Relaxed structures: C2/c BiVO4(110) on Cmc21 K2S3(110)

3 cells of BiVO4(110) on 2 of K2S3(110), with [1-1-2] along [1-1-2]; the film is strained by −3.0% and −4.2% in the plane and +4.5% along its normal. The learned potential PET-MAD placed the film on the substrate, for up to three pairs of terminations. DFT then relaxed up to 6 Å on each side of the interface, with the rest of the substrate held and the rest of the film rigid, and the same atoms of each slab alone.

The interface (24 Bi, 32 K, 96 O, 48 S and 24 V atoms), relaxed in r2SCAN+rVV10:
224
Lattice="6.1305 7.3464 0 -6.1305 7.3464 0 0 0 56" pbc="T T F"
S -3.811 8.182 6.529
S 2.32 8.182 6.529
K -0.764 7.517 6.628
K 5.366 7.517 6.628
S 1.277 2.196 7.696
S 1.277 9.542 7.696
K -4.135 5.571 8.378
K 1.996 5.571 8.378
S -1.051 4.868 8.508
S -1.051 12.214 8.508
S 0.63 1.19 9.412
S 0.63 8.536 9.412
K -2.416 9.359 9.532
K 3.714 9.359 9.532
S -1.61 6.028 10.156
S 4.521 6.028 10.156
S -2.969 4.857 11.239
S 3.162 4.857 11.239
K 0.095 3.683 11.467
K 0.095 11.029 11.467
K -4.861 7.356 12.325
K 1.27 7.356 12.325
S -1.765 8.532 12.54
S 4.366 8.532 12.54
S -3.114 9.71 13.612
S 3.016 9.71 13.612
K -2.31 5.715 14.205
K 3.821 5.715 14.205
S 0.783 4.859 14.417
S 0.783 12.205 14.417
S -3.738 8.532 15.219
S 2.392 8.532 15.219
K -0.646 2.042 15.431
K -0.646 9.389 15.431
S 0.159 6.037 16.023
S 0.159 13.383 16.023
S -1.191 4.859 17.095
S -1.191 12.205 17.095
K 1.905 3.683 17.31
K 1.905 11.029 17.31
K -3.044 7.356 18.18
K 3.087 7.356 18.18
S 0.053 1.186 18.395
S 0.052 8.532 18.395
S -1.297 2.363 19.467
S -1.297 9.71 19.467
K -0.492 5.715 20.06
K -0.493 13.062 20.06
S -3.531 4.859 20.272
S 2.6 4.859 20.272
S -1.921 8.532 21.074
S 4.21 8.532 21.074
K 1.171 2.042 21.286
K 1.171 9.389 21.286
S -4.154 6.037 21.878
S 1.976 6.037 21.878
S 0.626 4.859 22.95
S 0.627 12.205 22.95
K -2.408 3.683 23.165
K -2.408 11.029 23.165
K -1.257 7.333 24.043
K 4.941 7.397 24.044
S 1.857 8.51 24.205
S -4.26 8.544 24.34
S 0.469 9.663 25.289
S 0.552 2.392 25.443
K 1.227 5.699 25.974
K 1.251 12.987 25.969
S -1.791 12.22 26.064
S -1.77 4.758 26.243
S -0.126 8.462 26.879
S -0.01 1.227 27.091
K 2.939 9.263 27.061
K -3.026 9.487 27.233
S 3.783 6.23 27.529
S -2.495 5.794 27.882
S 2.404 11.743 28.889
S 2.589 5.325 28.97
K -0.516 3.626 29.422
K -0.352 13.109 29.732
O -4.845 7.28 31.084
O 1.255 9.627 31.101
O 1.164 4.559 31.2
Bi -2.997 5.814 31.297
Bi 3.058 8.144 31.27
Bi -3.013 10.609 31.305
O -0.862 1.531 31.435
O -0.887 11.267 31.512
O -0.766 6.392 31.584
O -1.792 3.991 32.006
O 4.388 6.451 32.019
O -1.789 8.826 32.091
V 0.487 0.866 32.242
V 0.531 10.622 32.223
V 0.551 5.681 32.297
O 1.594 12.02 32.47
O 1.594 2.17 32.613
O 1.704 7.012 32.559
O 3.012 4.362 33.181
O 3.038 9.215 33.169
O -3.12 6.811 33.324
V -2.006 3.216 33.495
V 4.137 5.682 33.514
V -2.011 8.126 33.598
O -5.871 7.381 33.751
O 0.359 9.869 33.77
O 0.282 4.982 33.871
O -0.684 2.488 34.301
O -0.695 12.266 34.304
O -0.668 7.425 34.406
O -2.616 4.349 34.61
O 3.561 6.817 34.647
Bi 1.505 3.213 34.713
Bi -4.617 5.664 34.678
Bi 1.528 8.114 34.7
O -2.583 9.324 34.678
Bi -1.054 5.627 36.02
Bi 5.065 8.074 36.036
Bi -1.066 10.527 36.047
O 3.093 4.389 36.102
O -3.057 6.822 36.11
O 3.088 9.277 36.095
O 1.226 6.307 36.433
O -4.903 8.756 36.429
O 1.233 11.207 36.441
O 0.276 3.832 36.849
O 0.276 8.729 36.849
O 0.276 13.627 36.849
V 2.551 5.589 37.215
V -3.58 8.038 37.215
V 2.551 10.487 37.215
O -2.438 4.413 37.497
O 3.693 6.862 37.497
O -2.437 9.311 37.497
O -1.203 1.904 38.114
O -1.203 6.802 38.114
O -1.203 11.7 38.114
V -0.058 3.174 38.398
V -0.058 8.072 38.398
V -0.058 12.969 38.398
O 2.217 4.933 38.764
O -3.914 7.382 38.764
O 2.217 9.831 38.764
O 1.248 2.475 39.215
O 1.248 7.373 39.215
O 1.248 12.27 39.215
O -0.557 4.394 39.523
O 5.573 6.843 39.523
O -0.557 9.291 39.523
Bi -2.565 5.605 39.604
Bi 3.566 8.054 39.604
Bi -2.565 10.503 39.604
Bi 0.937 5.607 40.901
Bi -5.194 8.056 40.901
Bi 0.937 10.505 40.901
O -1.074 1.919 40.977
O -1.074 6.817 40.977
O -1.074 11.715 40.977
O -2.881 3.84 41.293
O 3.25 6.289 41.293
O -2.88 8.738 41.293
O 2.284 3.83 41.737
O -3.846 6.279 41.737
O 2.284 8.728 41.737
V -1.572 3.139 42.103
V 4.559 5.588 42.103
V -1.572 8.037 42.103
O -0.43 4.412 42.385
O 5.701 6.861 42.385
O -0.429 9.309 42.385
O 0.805 1.903 43.003
O 0.805 6.801 43.003
O 0.805 11.698 43.003
V 1.95 3.173 43.287
V -4.181 5.622 43.287
V 1.95 8.07 43.287
O -1.906 2.483 43.653
O -1.906 7.38 43.653
O -1.906 12.278 43.653
O -2.875 4.923 44.103
O 3.256 7.371 44.103
O -2.875 9.82 44.103
O 1.39 4.372 44.389
O -4.74 6.821 44.389
O 1.39 9.27 44.389
Bi -0.565 0.68 44.453
Bi -0.565 5.578 44.453
Bi -0.565 10.476 44.453
O 0.964 1.949 45.847
Bi 2.982 5.537 45.841
O 0.964 6.846 45.847
Bi -3.149 7.986 45.841
Bi 2.982 10.434 45.841
O 0.964 11.744 45.847
O -0.971 3.8 46.154
O 5.16 6.249 46.154
O -0.971 8.698 46.154
O -1.973 6.245 46.781
O 4.157 8.694 46.781
O -1.973 11.143 46.781
V 0.361 3.087 46.955
V 0.361 7.985 46.955
V 0.361 12.882 46.955
O 1.437 4.444 47.284
O -4.693 6.893 47.284
O 1.437 9.342 47.284
O -3.244 4.068 47.95
O 2.886 6.517 47.95
O -3.244 8.966 47.95
V -2.185 5.448 48.306
V 3.946 7.897 48.306
V -2.185 10.346 48.306
O 0.171 2.334 48.44
O 0.171 7.232 48.44
O 0.171 12.129 48.44
O -0.779 4.818 49.003
O 5.352 7.267 49.003
O -0.779 9.716 49.003
Bi 1.366 5.455 49.2
Bi -4.765 7.904 49.2
Bi 1.366 10.353 49.2
O 3.12 3.905 49.444
O -3.011 6.354 49.444
O 3.12 8.803 49.444

The strained slab of C2/c BiVO4(110) alone (24 Bi, 96 O and 24 V atoms), relaxed in r2SCAN+rVV10:
144
Lattice="6.1305 7.3464 0 -6.1305 7.3464 0 0 0 32" pbc="T T F"
O 1.34 4.863 6.809
O -4.79 7.311 6.809
O 1.34 9.76 6.809
Bi -3.025 5.745 7.061
Bi 3.105 8.194 7.06
Bi -3.025 10.643 7.061
O -0.889 1.502 7.268
O -0.889 6.401 7.268
O -0.889 11.299 7.268
O -1.825 3.985 7.798
O 4.306 6.433 7.797
O -1.826 8.882 7.798
V 0.523 0.87 7.952
V 0.522 5.768 7.952
V 0.522 10.666 7.952
O 1.581 2.255 8.303
O 1.58 7.153 8.303
O 1.581 12.05 8.303
O 3.036 4.322 8.961
O -3.095 6.771 8.961
O 3.036 9.22 8.961
V -2.009 3.225 9.288
V 4.122 5.674 9.288
V -2.008 8.123 9.288
O 0.314 4.959 9.475
O -5.817 7.407 9.474
O 0.314 9.857 9.475
O -0.681 2.505 10.098
O -0.681 7.402 10.098
O -0.681 12.3 10.098
Bi 1.49 3.235 10.421
O -2.615 4.365 10.392
Bi -4.64 5.684 10.421
O 3.516 6.814 10.392
Bi 1.49 8.133 10.421
O -2.615 9.263 10.392
Bi -1.083 5.636 11.793
Bi 5.047 8.085 11.793
Bi -1.083 10.534 11.793
O 3.085 4.396 11.851
O -3.046 6.844 11.852
O 3.085 9.293 11.851
O 1.208 6.305 12.18
O -4.923 8.754 12.18
O 1.208 11.202 12.18
O 0.258 3.838 12.596
O 0.258 8.735 12.596
O 0.258 13.633 12.596
V 2.532 5.595 12.962
V -3.598 8.044 12.962
V 2.532 10.493 12.962
O -2.456 4.419 13.244
O 3.675 6.868 13.244
O -2.456 9.317 13.244
O -1.221 1.911 13.861
O -1.221 6.808 13.861
O -1.221 11.706 13.861
V -0.077 3.18 14.145
V -0.077 8.078 14.145
V -0.077 12.976 14.145
O 2.198 4.939 14.511
O -3.932 7.388 14.511
O 2.198 9.837 14.511
O 1.229 2.481 14.962
O 1.229 7.379 14.962
O 1.229 12.276 14.962
O -0.576 4.4 15.27
O 5.555 6.849 15.27
O -0.576 9.297 15.27
Bi -2.583 5.611 15.352
Bi 3.547 8.06 15.352
Bi -2.583 10.509 15.352
Bi 0.918 5.614 16.648
Bi -5.212 8.062 16.648
Bi 0.918 10.511 16.648
O -1.092 1.926 16.724
O -1.092 6.823 16.724
O -1.092 11.721 16.724
O -2.899 3.846 17.04
O 3.232 6.295 17.04
O -2.899 8.744 17.04
O 2.266 3.836 17.485
O -3.865 6.285 17.485
O 2.266 8.734 17.485
V -1.59 3.145 17.85
V 4.54 5.594 17.85
V -1.59 8.043 17.85
O -0.448 4.418 18.133
O 5.683 6.867 18.133
O -0.448 9.315 18.133
O 0.787 1.909 18.75
O 0.787 6.807 18.75
O 0.787 11.704 18.75
V 1.931 3.179 19.034
V -4.199 5.628 19.034
V 1.931 8.077 19.034
O -1.924 2.489 19.4
O -1.924 7.387 19.4
O -1.924 12.284 19.4
O -2.893 4.929 19.851
O 3.237 7.378 19.851
O -2.893 9.826 19.851
O 1.372 4.378 20.136
O -4.759 6.827 20.136
O 1.372 9.276 20.136
Bi -0.584 5.584 20.2
Bi 5.547 8.033 20.2
Bi -0.584 10.482 20.2
O 0.945 1.955 21.594
Bi 2.963 5.543 21.588
O 0.945 6.853 21.594
Bi -3.167 7.992 21.588
Bi 2.963 10.441 21.588
O 0.945 11.75 21.594
O -0.989 3.806 21.901
O 5.142 6.255 21.901
O -0.989 8.704 21.901
O -1.992 6.251 22.528
O 4.139 8.7 22.528
O -1.992 11.149 22.528
V 0.343 3.093 22.702
V 0.343 7.991 22.702
V 0.343 12.889 22.702
O 1.419 4.45 23.031
O -4.712 6.899 23.031
O 1.419 9.348 23.031
O -3.263 4.074 23.697
O 2.868 6.523 23.697
O -3.263 8.972 23.697
V -2.203 5.455 24.054
V 3.927 7.903 24.054
V -2.203 10.352 24.054
O 0.153 2.34 24.187
O 0.153 7.238 24.187
O 0.153 12.135 24.187
O -0.797 4.824 24.75
O 5.333 7.273 24.75
O -0.797 9.722 24.75
Bi 1.347 5.462 24.947
Bi -4.783 7.91 24.947
Bi 1.347 10.359 24.947
O 3.101 3.912 25.191
O -3.029 6.36 25.191
O 3.101 8.809 25.191
